Relaxed structures from a DFT study of an adatom of Mo on the S face on free-standing monolayer MoSSe (Janus 2H)

They can include metastable forms and reference structures, such as a clean host or a free molecule. Learned potentials proposed many of the starting structures, and made any amorphous part.

A slab (Mo37S36Se36, charge -1, net moment 3 μB), relaxed in rev-vdW-DF2:
109
Lattice="19.416 0 0 -9.708 16.8147 0 0 0 19" pbc="T T F"
Se -0.001 1.833 7.347
Se 3.24 1.871 7.281
Se 6.468 1.873 7.266
Se 9.708 1.873 7.258
Se 12.948 1.873 7.267
Se 16.176 1.871 7.282
Se -1.612 4.657 7.294
Se 1.611 4.657 7.294
Se 4.85 4.672 7.278
Se 8.089 4.68 7.269
Se 11.327 4.68 7.269
Se 14.565 4.672 7.279
Se -3.235 7.471 7.278
Se -0.001 7.462 7.283
Se 3.234 7.471 7.278
Se 6.474 7.482 7.28
Se 9.708 7.487 7.283
Se 12.941 7.482 7.28
Se -4.858 10.279 7.281
Se -1.619 10.269 7.272
Se 1.618 10.27 7.272
Se 4.858 10.279 7.281
Se 8.098 10.293 7.302
Se 11.318 10.293 7.302
Se -6.487 13.09 7.308
Se -3.241 13.073 7.271
Se 0 13.07 7.26
Se 3.24 13.074 7.271
Se 6.487 13.091 7.308
Se 9.708 13.097 7.338
Se -4.855 15.874 7.274
Se -1.616 15.876 7.254
Se 1.616 15.876 7.254
Se 4.855 15.874 7.274
Se -8.114 15.893 7.363
Se 8.115 15.894 7.364
Mo 3.283 0.023 8.998
Mo 9.708 -0.001 8.96
Mo 16.132 0.023 8.999
Mo 1.656 2.797 9.006
Mo 4.862 2.806 8.988
Mo 8.093 2.805 8.968
Mo 11.322 2.805 8.969
Mo 14.554 2.806 8.988
Mo 17.76 2.798 9.007
Mo -3.236 5.611 8.988
Mo -0.001 5.604 9.001
Mo 3.236 5.611 8.987
Mo 6.473 5.609 8.98
Mo 9.708 5.609 8.978
Mo 12.942 5.61 8.981
Mo -4.851 8.408 8.986
Mo -1.617 8.408 8.984
Mo 1.616 8.408 8.984
Mo 4.85 8.408 8.985
Mo 8.088 8.411 8.994
Mo 11.327 8.411 8.994
Mo -6.46 11.207 9.001
Mo -3.23 11.207 8.981
Mo 0 11.207 8.975
Mo 3.229 11.207 8.981
Mo 6.46 11.207 9.001
Mo 9.707 11.213 9.026
Mo -8.078 13.999 9.049
Mo -4.839 14.01 8.994
Mo -1.613 14.009 8.967
Mo 1.612 14.009 8.967
Mo 4.839 14.01 8.994
Mo 8.078 13.998 9.049
Mo -3.219 16.812 8.968
Mo 3.219 16.812 8.968
Mo 9.71 16.806 9.078
S 3.265 1.875 10.544
S 6.487 1.866 10.505
S 9.708 1.864 10.498
S 12.929 1.866 10.506
S 16.151 1.875 10.545
S -1.628 4.678 10.53
S 1.627 4.678 10.529
S 4.86 4.676 10.516
S 8.092 4.669 10.508
S 11.324 4.669 10.508
S 14.556 4.676 10.517
S -3.234 7.478 10.521
S 0 7.479 10.523
S 3.233 7.478 10.52
S 6.468 7.473 10.519
S 9.708 7.47 10.521
S 12.948 7.473 10.519
S -4.838 10.27 10.524
S -1.613 10.277 10.515
S 1.612 10.277 10.515
S 4.837 10.27 10.524
S 8.078 10.27 10.539
S 11.337 10.27 10.539
S -6.433 13.059 10.547
S -3.216 13.075 10.514
S 0 13.077 10.504
S 3.216 13.075 10.515
S 6.432 13.059 10.547
S -4.806 15.882 10.52
S -1.606 15.877 10.499
S 1.605 15.878 10.499
S 4.806 15.882 10.521
S 9.708 13.074 10.577
S -0.001 1.921 10.661
S -7.879 15.822 10.726
S 7.874 15.822 10.73
Mo 9.705 16.709 11.746
